Relaxed crystal structures

Zn2AlVN4 (Pc), relaxed in r2SCAN:
{"group": "Pn", "cell": {"a": 6.372, "b": 5.464, "c": 5.144, "beta": 89.76}, "sites": [["Zn", "2a", 0.625, 0.8323, 0], ["Zn", "2a", 0.378, 0.6612, 0.4988], ["Al", "2a", 0.1283, 0.8295, -0.0014], ["V", "2a", 0.8777, 0.6724, 0.4998], ["N", "2a", 0.109, 0.8169, 0.3649], ["N", "2a", 0.8909, 0.6854, 0.8492], ["N", "2a", 0.6459, 0.8414, 0.3957], ["N", "2a", 0.3631, 0.6451, 0.8952]]}

CuAl2VN4 (Pmn21), relaxed in r2SCAN:
{"group": "Pmn2_1", "cell": {"a": 6.253, "b": 5.403, "c": 5.09}, "sites": [["Al", "4b", 0.2487, 0.3341, 0], ["Cu", "2a", 0, 0.1547, 0.5107], ["V", "2a", 0, 0.829, -0.0003], ["N", "4b", 0.2296, 0.662, 0.8715], ["N", "2a", 0, 0.1588, 0.9084], ["N", "2a", 0, 0.7969, 0.3543]]}

CuZn14Al9V8N32 (P1), relaxed in r2SCAN:
{"group": "P1", "cell": {"a": 10.916, "b": 10.273, "c": 9.844, "alpha": 58.39, "beta": 56.28, "gamma": 90.03}, "sites": [["Cu", "1a", 0.1039, 0.6929, 0.6263], ["Zn", "1a", 0.1037, 0.1865, 0.6254], ["Zn", "1a", 0.6026, 0.1872, 0.625], ["Zn", "1a", 0.6042, 0.688, 0.6231], ["Zn", "1a", 0.0202, 0.1866, 0.1261], ["Zn", "1a", 0.5214, 0.1871, 0.1262], ["Zn", "1a", 0.022, 0.6889, 0.1256], ["Zn", "1a", 0.5197, 0.6875, 0.1254], ["Zn", "1a", 0.642, 0.0614, 0.3771], ["Zn", "1a", 0.1412, 0.5588, 0.3815], ["Zn", "1a", 0.6426, 0.5614, 0.3766], ["Zn", "1a", 0.2304, 0.0606, 0.8776], ["Zn", "1a", 0.7289, 0.0601, 0.8802], ["Zn", "1a", 0.2291, 0.563, 0.8752], ["Zn", "1a", 0.7345, 0.5616, 0.875], ["Al", "1a", 0.141, 0.0586, 0.3786], ["Al", "1a", 0.3507, 0.4336, 0.1281], ["Al", "1a", 0.8524, 0.4371, 0.1251], ["Al", "1a", 0.3484, 0.9336, 0.1321], ["Al", "1a", 0.8497, 0.9347, 0.1294], ["Al", "1a", 0.2705, 0.4371, 0.6266], ["Al", "1a", 0.7708, 0.4344, 0.6297], ["Al", "1a", 0.2714, 0.9367, 0.6259], ["Al", "1a", 0.7717, 0.9355, 0.6281], ["V", "1a", 0.3956, 0.3105, 0.8792], ["V", "1a", 0.8973, 0.3114, 0.878], ["V", "1a", 0.397, 0.8111, 0.8777], ["V", "1a", 0.8986, 0.8126, 0.8747], ["V", "1a", 0.476, 0.3123, 0.3766], ["V", "1a", 0.9748, 0.3094, 0.3776], ["V", "1a", 0.4727, 0.8102, 0.3792], ["V", "1a", 0.9765, 0.8108, 0.3791], ["N", "1a", 0.3405, 0.1224, 0.1262], ["N", "1a", 0.8546, 0.1272, 0.1106], ["N", "1a", 0.3516, 0.6258, 0.11], ["N", "1a", 0.8576, 0.6303, 0.1053], ["N", "1a", 0.288, 0.1289, 0.6086], ["N", "1a", 0.7869, 0.1287, 0.6084], ["N", "1a", 0.2876, 0.6285, 0.6084], ["N", "1a", 0.7868, 0.6281, 0.6086], ["N", "1a", 0.3962, 0.4787, 0.89], ["N", "1a", 0.8975, 0.4768, 0.8912], ["N", "1a", 0.3967, 0.9788, 0.8926], ["N", "1a", 0.8958, 0.9789, 0.8917], ["N", "1a", 0.4627, 0.4802, 0.3901], ["N", "1a", 0.9622, 0.4767, 0.3914], ["N", "1a", 0.4627, 0.9803, 0.3909], ["N", "1a", 0.9724, 0.9857, 0.392], ["N", "1a", 0.0989, 0.3728, 0.6443], ["N", "1a", 0.5958, 0.3726, 0.6497], ["N", "1a", 0.1018, 0.8923, 0.6286], ["N", "1a", 0.5988, 0.875, 0.6456], ["N", "1a", 0.006, 0.3747, 0.1467], ["N", "1a", 0.5074, 0.3763, 0.1442], ["N", "1a", 0.0068, 0.8768, 0.1461], ["N", "1a", 0.5052, 0.875, 0.145], ["N", "1a", 0.1428, 0.2538, 0.3614], ["N", "1a", 0.6422, 0.2675, 0.3623], ["N", "1a", 0.1381, 0.7649, 0.3624], ["N", "1a", 0.6406, 0.7647, 0.3638], ["N", "1a", 0.2466, 0.2679, 0.862], ["N", "1a", 0.7439, 0.2652, 0.8646], ["N", "1a", 0.2457, 0.7677, 0.8616], ["N", "1a", 0.7455, 0.7666, 0.8637]]}

CuZn14Ga4Al5V8N32 (P1), relaxed in r2SCAN:
{"group": "P1", "cell": {"a": 10.953, "b": 10.326, "c": 9.879, "alpha": 58.34, "beta": 56.28, "gamma": 90.04}, "sites": [["Cu", "1a", 0.1018, 0.6938, 0.626], ["Zn", "1a", 0.1023, 0.1866, 0.6254], ["Zn", "1a", 0.6028, 0.1875, 0.6254], ["Zn", "1a", 0.6044, 0.688, 0.6232], ["Zn", "1a", 0.0192, 0.1845, 0.1276], ["Zn", "1a", 0.523, 0.19, 0.1245], ["Zn", "1a", 0.0219, 0.6893, 0.127], ["Zn", "1a", 0.5208, 0.6873, 0.1239], ["Zn", "1a", 0.6437, 0.0604, 0.3769], ["Zn", "1a", 0.1408, 0.5585, 0.3794], ["Zn", "1a", 0.6433, 0.5621, 0.3778], ["Zn", "1a", 0.2296, 0.0603, 0.879], ["Zn", "1a", 0.7301, 0.0611, 0.8783], ["Zn", "1a", 0.23, 0.5626, 0.8759], ["Zn", "1a", 0.7338, 0.5624, 0.8739], ["Al", "1a", 0.1397, 0.0601, 0.3784], ["Al", "1a", 0.3509, 0.4337, 0.1281], ["Ga", "1a", 0.8522, 0.4375, 0.125], ["Ga", "1a", 0.3486, 0.9338, 0.1327], ["Al", "1a", 0.8499, 0.9348, 0.129], ["Ga", "1a", 0.2698, 0.4384, 0.6267], ["Al", "1a", 0.7706, 0.4341, 0.6294], ["Ga", "1a", 0.2712, 0.9375, 0.626], ["Al", "1a", 0.7717, 0.9352, 0.628], ["V", "1a", 0.3964, 0.3115, 0.8795], ["V", "1a", 0.8959, 0.3101, 0.8781], ["V", "1a", 0.3978, 0.8099, 0.8778], ["V", "1a", 0.8976, 0.8138, 0.8748], ["V", "1a", 0.476, 0.3131, 0.3763], ["V", "1a", 0.9747, 0.3088, 0.3781], ["V", "1a", 0.4743, 0.8111, 0.3785], ["V", "1a", 0.975, 0.8099, 0.3801], ["N", "1a", 0.341, 0.1266, 0.1273], ["N", "1a", 0.8554, 0.1272, 0.1095], ["N", "1a", 0.3523, 0.6253, 0.1102], ["N", "1a", 0.8582, 0.6347, 0.1055], ["N", "1a", 0.2861, 0.1338, 0.6097], ["N", "1a", 0.787, 0.1282, 0.6078], ["N", "1a", 0.286, 0.6337, 0.6091], ["N", "1a", 0.7862, 0.6273, 0.6083], ["N", "1a", 0.3968, 0.4793, 0.8896], ["N", "1a", 0.8976, 0.4775, 0.8859], ["N", "1a", 0.3972, 0.9792, 0.8879], ["N", "1a", 0.8956, 0.9794, 0.8915], ["N", "1a", 0.4684, 0.4826, 0.3848], ["N", "1a", 0.9611, 0.4756, 0.3914], ["N", "1a", 0.4679, 0.983, 0.3845], ["N", "1a", 0.9721, 0.9846, 0.3927], ["N", "1a", 0.0957, 0.3721, 0.6426], ["N", "1a", 0.5957, 0.3719, 0.6501], ["N", "1a", 0.0981, 0.8911, 0.6283], ["N", "1a", 0.5994, 0.874, 0.6455], ["N", "1a", 0.0097, 0.3725, 0.1461], ["N", "1a", 0.5075, 0.3769, 0.1438], ["N", "1a", 0.0064, 0.8766, 0.1464], ["N", "1a", 0.5095, 0.8732, 0.144], ["N", "1a", 0.1427, 0.2543, 0.3612], ["N", "1a", 0.6375, 0.2618, 0.3681], ["N", "1a", 0.1333, 0.7597, 0.3677], ["N", "1a", 0.6409, 0.7648, 0.3642], ["N", "1a", 0.246, 0.2638, 0.8677], ["N", "1a", 0.7435, 0.2647, 0.8639], ["N", "1a", 0.2447, 0.763, 0.8671], ["N", "1a", 0.7459, 0.7665, 0.863]]}

CuZn10Ga3Al4V6N24 (P1), relaxed in r2SCAN:
{"group": "P1", "cell": {"a": 8.402, "b": 12.65, "c": 5.164, "alpha": 90.15, "beta": 89.81, "gamma": 79.48}, "sites": [["Cu", "1a", 0.6921, 0.0684, 0.0115], ["Zn", "1a", 0.0261, 0.403, 0.0001], ["Zn", "1a", 0.361, 0.7348, -0.0004], ["Zn", "1a", 0.1425, 0.0137, 0.5023], ["Zn", "1a", 0.4732, 0.3488, 0.4996], ["Zn", "1a", 0.8061, 0.6807, 0.502], ["Zn", "1a", 0.8072, 0.4286, 0.5006], ["Zn", "1a", 0.1385, 0.7608, 0.4988], ["Zn", "1a", 0.6974, 0.8214, 1.0016], ["Zn", "1a", 0.0279, 0.153, 1.0021], ["Zn", "1a", 0.3643, 0.4882, 0.9983], ["Al", "1a", 0.4745, 0.0927, 0.4935], ["Al", "1a", 0.6958, 0.5671, 0.9977], ["Al", "1a", 0.4763, 0.8477, 0.4967], ["Al", "1a", 0.143, 0.5139, 0.4989], ["Ga", "1a", 0.3654, 0.2326, 0.9974], ["Ga", "1a", 0.0273, 0.901, 1.0014], ["Ga", "1a", 0.8049, 0.18, 0.5038], ["V", "1a", 0.8068, 0.9314, 0.5026], ["V", "1a", 0.1436, 0.2634, 0.5013], ["V", "1a", 0.476, 0.5991, 0.4981], ["V", "1a", 0.365, 0.9839, 0.9949], ["V", "1a", 0.695, 0.3169, 1.0015], ["V", "1a", 0.0272, 0.649, 1.0002], ["N", "1a", 0.3551, 0.2265, 0.3764], ["N", "1a", 0.6778, 0.5699, 0.3636], ["N", "1a", 0.0137, 0.9047, 0.3759], ["N", "1a", 0.4648, 0.8579, 0.863], ["N", "1a", 0.7992, 0.1914, 0.8774], ["N", "1a", 0.1334, 0.5238, 0.864], ["N", "1a", 0.8174, 0.9306, 0.8447], ["N", "1a", 0.1507, 0.2644, 0.8471], ["N", "1a", 0.4898, 0.5985, 0.8461], ["N", "1a", 0.375, 0.9816, 0.3549], ["N", "1a", 0.6978, 0.3122, 0.3507], ["N", "1a", 0.0319, 0.6407, 0.3492], ["N", "1a", 0.6943, 0.0658, 0.4025], ["N", "1a", 0.0487, 0.3965, 0.3938], ["N", "1a", 0.3773, 0.7334, 0.3933], ["N", "1a", 0.1535, 0.0068, 0.8965], ["N", "1a", 0.4832, 0.3407, 0.8916], ["N", "1a", 0.8164, 0.6714, 0.8962], ["N", "1a", 0.4559, 0.0906, 0.8605], ["N", "1a", 0.7919, 0.428, 0.8933], ["N", "1a", 0.1263, 0.7572, 0.8927], ["N", "1a", 0.6936, 0.8294, 0.3956], ["N", "1a", 0.0301, 0.1632, 0.3958], ["N", "1a", 0.3604, 0.4978, 0.3937]]}

CuZn10Ga3Al4TaV5N24 (P1), relaxed in r2SCAN:
{"group": "P1", "cell": {"a": 8.442, "b": 12.718, "c": 5.171, "alpha": 90.17, "beta": 89.84, "gamma": 79.58}, "sites": [["Cu", "1a", 0.6913, 0.0715, 0.0067], ["Zn", "1a", 0.0254, 0.4029, -0.0005], ["Zn", "1a", 0.3629, 0.7337, 0.9991], ["Zn", "1a", 0.1474, 0.0157, 0.5031], ["Zn", "1a", 0.4723, 0.3496, 0.4988], ["Zn", "1a", 0.8059, 0.677, 0.5017], ["Zn", "1a", 0.8072, 0.4297, 0.5006], ["Zn", "1a", 0.1425, 0.7572, 0.5003], ["Zn", "1a", 0.6965, 0.8172, 0.0016], ["Zn", "1a", 0.028, 0.1529, 0.0022], ["Zn", "1a", 0.3643, 0.488, 0.9976], ["Al", "1a", 0.4709, 0.0964, 0.494], ["Al", "1a", 0.6958, 0.5662, 0.9971], ["Al", "1a", 0.4732, 0.8466, 0.4962], ["Al", "1a", 0.143, 0.5133, 0.4987], ["Ga", "1a", 0.3643, 0.2337, 0.9967], ["Ga", "1a", 0.0361, 0.8985, 0.0047], ["Ga", "1a", 0.8038, 0.1854, 0.5043], ["Ta", "1a", 0.8076, 0.9327, 0.5045], ["V", "1a", 0.142, 0.2644, 0.5013], ["V", "1a", 0.4759, 0.598, 0.4975], ["V", "1a", 0.3664, 0.9845, 0.9949], ["V", "1a", 0.6942, 0.3181, 0.001], ["V", "1a", 0.0281, 0.6475, 0.0002], ["N", "1a", 0.3519, 0.2285, 0.3756], ["N", "1a", 0.6765, 0.5687, 0.3622], ["N", "1a", 0.0286, 0.9024, 0.3776], ["N", "1a", 0.464, 0.8582, 0.8627], ["N", "1a", 0.8003, 0.194, 0.8782], ["N", "1a", 0.1337, 0.5231, 0.8641], ["N", "1a", 0.8212, 0.9283, 0.8734], ["N", "1a", 0.15, 0.2648, 0.8468], ["N", "1a", 0.4905, 0.5977, 0.8452], ["N", "1a", 0.3779, 0.9823, 0.3553], ["N", "1a", 0.6965, 0.3153, 0.3498], ["N", "1a", 0.0318, 0.6395, 0.3492], ["N", "1a", 0.6883, 0.0746, 0.4043], ["N", "1a", 0.0477, 0.3968, 0.3939], ["N", "1a", 0.3779, 0.7315, 0.3926], ["N", "1a", 0.1557, 0.0074, 0.898], ["N", "1a", 0.4828, 0.3409, 0.8905], ["N", "1a", 0.8179, 0.669, 0.8958], ["N", "1a", 0.4542, 0.0921, 0.861], ["N", "1a", 0.7919, 0.4281, 0.8924], ["N", "1a", 0.1286, 0.7548, 0.8937], ["N", "1a", 0.6888, 0.8234, 0.3955], ["N", "1a", 0.0291, 0.1638, 0.3966], ["N", "1a", 0.3594, 0.4977, 0.3933]]}

CuZn14Ga3Al6TaV7N32 (P1), relaxed in r2SCAN:
{"group": "P1", "cell": {"a": 12.793, "b": 10.976, "c": 5.164, "alpha": 90.04, "beta": 89.75, "gamma": 89.96}, "sites": [["Cu", "1a", 0.3094, 0.4172, 0.0068], ["Zn", "1a", 0.8135, 0.4177, -0.0005], ["Zn", "1a", 0.3116, 0.913, -0.0004], ["Zn", "1a", 0.8127, 0.9157, 0.001], ["Zn", "1a", 0.0626, 0.0843, 0.5021], ["Zn", "1a", 0.5645, 0.0794, 0.5022], ["Zn", "1a", 0.0611, 0.5848, 0.4992], ["Zn", "1a", 0.5651, 0.5891, 0.5014], ["Zn", "1a", 0.6933, 0.3305, 0.4998], ["Zn", "1a", 0.1869, 0.8323, 0.502], ["Zn", "1a", 0.6895, 0.8309, 0.4987], ["Zn", "1a", 0.439, 0.1645, 1.0024], ["Zn", "1a", 0.9386, 0.1672, 1.0003], ["Zn", "1a", 0.4376, 0.6687, 1.001], ["Zn", "1a", 0.9382, 0.6705, 0.9978], ["Al", "1a", 0.1868, 0.3295, 0.4948], ["Al", "1a", 0.0641, 0.9148, 0.9991], ["Al", "1a", 0.5642, 0.9136, 0.9986], ["Al", "1a", 0.3124, 0.0816, 0.4972], ["Al", "1a", 0.814, 0.0845, 0.5003], ["Al", "1a", 0.8151, 0.5865, 0.4979], ["Ga", "1a", 0.0661, 0.4152, 0.9971], ["Ga", "1a", 0.5677, 0.4168, 1.0042], ["Ga", "1a", 0.3092, 0.5868, 0.5033], ["Ta", "1a", 0.4368, 0.3353, 0.5044], ["V", "1a", 0.9392, 0.3347, 0.501], ["V", "1a", 0.4381, 0.8358, 0.4996], ["V", "1a", 0.9389, 0.8371, 0.4998], ["V", "1a", 0.1893, 0.1646, 0.9955], ["V", "1a", 0.6901, 0.1622, 1.0012], ["V", "1a", 0.1875, 0.6647, 1.0012], ["V", "1a", 0.6902, 0.6656, 0.9992], ["N", "1a", 0.0619, 0.4033, 0.3759], ["N", "1a", 0.5625, 0.4149, 0.377], ["N", "1a", 0.0533, 0.9113, 0.365], ["N", "1a", 0.5543, 0.9057, 0.3642], ["N", "1a", 0.3021, 0.0894, 0.8642], ["N", "1a", 0.8053, 0.09, 0.8658], ["N", "1a", 0.3029, 0.5942, 0.8781], ["N", "1a", 0.8048, 0.5914, 0.8627], ["N", "1a", 0.4456, 0.3379, 0.8738], ["N", "1a", 0.9432, 0.3392, 0.8469], ["N", "1a", 0.4454, 0.8428, 0.8477], ["N", "1a", 0.9454, 0.8436, 0.8479], ["N", "1a", 0.1957, 0.1682, 0.3565], ["N", "1a", 0.6962, 0.1569, 0.3505], ["N", "1a", 0.1897, 0.6627, 0.3501], ["N", "1a", 0.6976, 0.659, 0.3474], ["N", "1a", 0.3059, 0.4175, 0.4046], ["N", "1a", 0.8273, 0.422, 0.3932], ["N", "1a", 0.321, 0.9189, 0.3942], ["N", "1a", 0.8232, 0.9209, 0.3961], ["N", "1a", 0.073, 0.0794, 0.899], ["N", "1a", 0.5746, 0.0776, 0.8972], ["N", "1a", 0.0703, 0.5815, 0.8905], ["N", "1a", 0.5735, 0.5852, 0.8947], ["N", "1a", 0.1804, 0.3165, 0.862], ["N", "1a", 0.6869, 0.3198, 0.8934], ["N", "1a", 0.1805, 0.824, 0.8943], ["N", "1a", 0.6823, 0.8233, 0.8943], ["N", "1a", 0.4319, 0.1662, 0.3964], ["N", "1a", 0.931, 0.1775, 0.3969], ["N", "1a", 0.4323, 0.6776, 0.3952], ["N", "1a", 0.9317, 0.6787, 0.3936]]}

CuZn14Ga3Al6TaV7N32 (P1), relaxed in r2SCAN:
{"group": "P1", "cell": {"a": 8.43, "b": 16.853, "c": 5.164, "alpha": 90.21, "beta": 89.83, "gamma": 98.74}, "sites": [["Cu", "1a", 0.7276, 0.0537, 0.0074], ["Zn", "1a", 0.2273, 0.303, -0.0003], ["Zn", "1a", 0.7279, 0.5512, 0.0004], ["Zn", "1a", 0.2297, 0.7997, 0.0001], ["Zn", "1a", 0.1555, 0.012, 0.504], ["Zn", "1a", 0.6474, 0.2626, 0.4996], ["Zn", "1a", 0.1468, 0.511, 0.5], ["Zn", "1a", 0.6437, 0.7568, 0.5022], ["Zn", "1a", 0.0226, 0.3237, 0.5009], ["Zn", "1a", 0.5185, 0.5694, 0.499], ["Zn", "1a", 0.0214, 0.8177, 0.5012], ["Zn", "1a", 0.605, 0.8623, 1.0024], ["Zn", "1a", 0.1047, 0.115, 1.003], ["Zn", "1a", 0.6084, 0.3665, 0.9982], ["Zn", "1a", 0.1081, 0.6148, 0.999], ["Al", "1a", 0.5194, 0.0724, 0.4949], ["Al", "1a", 0.9791, 0.426, 0.9977], ["Al", "1a", 0.4783, 0.6737, 0.9985], ["Al", "1a", 0.3965, 0.8846, 0.4972], ["Al", "1a", 0.3999, 0.3856, 0.4985], ["Al", "1a", 0.8988, 0.6347, 0.4995], ["Ga", "1a", 0.4815, 0.1755, 0.9975], ["Ga", "1a", 0.9856, 0.9238, 1.0057], ["Ga", "1a", 0.8968, 0.1395, 0.505], ["Ta", "1a", 0.774, 0.9494, 0.5053], ["V", "1a", 0.2745, 0.1988, 0.502], ["V", "1a", 0.7751, 0.449, 0.499], ["V", "1a", 0.2746, 0.6978, 0.499], ["V", "1a", 0.3589, 0.9883, 0.9959], ["V", "1a", 0.8539, 0.2394, 1.0017], ["V", "1a", 0.352, 0.487, 0.9994], ["V", "1a", 0.8518, 0.7353, 1.0012], ["N", "1a", 0.4666, 0.1716, 0.3766], ["N", "1a", 0.9629, 0.4285, 0.3635], ["N", "1a", 0.4602, 0.6747, 0.3638], ["N", "1a", 0.9801, 0.9267, 0.3789], ["N", "1a", 0.393, 0.8934, 0.8639], ["N", "1a", 0.8976, 0.1461, 0.8793], ["N", "1a", 0.3956, 0.3936, 0.8638], ["N", "1a", 0.8955, 0.6419, 0.8655], ["N", "1a", 0.7852, 0.946, 0.8746], ["N", "1a", 0.2828, 0.1992, 0.8478], ["N", "1a", 0.7887, 0.449, 0.8473], ["N", "1a", 0.2887, 0.6974, 0.8474], ["N", "1a", 0.3694, 0.9867, 0.3565], ["N", "1a", 0.8549, 0.2373, 0.3509], ["N", "1a", 0.3516, 0.4802, 0.3483], ["N", "1a", 0.8519, 0.7297, 0.3503], ["N", "1a", 0.7262, 0.0561, 0.4052], ["N", "1a", 0.2464, 0.2981, 0.3942], ["N", "1a", 0.7427, 0.5486, 0.3957], ["N", "1a", 0.2439, 0.7981, 0.3938], ["N", "1a", 0.1596, 0.0057, 0.8991], ["N", "1a", 0.6535, 0.2562, 0.8915], ["N", "1a", 0.1528, 0.5034, 0.8951], ["N", "1a", 0.6516, 0.7508, 0.8968], ["N", "1a", 0.5006, 0.0692, 0.8621], ["N", "1a", 0.0065, 0.3223, 0.8933], ["N", "1a", 0.5036, 0.5693, 0.8948], ["N", "1a", 0.006, 0.8159, 0.8946], ["N", "1a", 0.6006, 0.867, 0.3966], ["N", "1a", 0.1114, 0.1231, 0.3976], ["N", "1a", 0.6086, 0.3736, 0.3938], ["N", "1a", 0.1082, 0.6228, 0.3951]]}
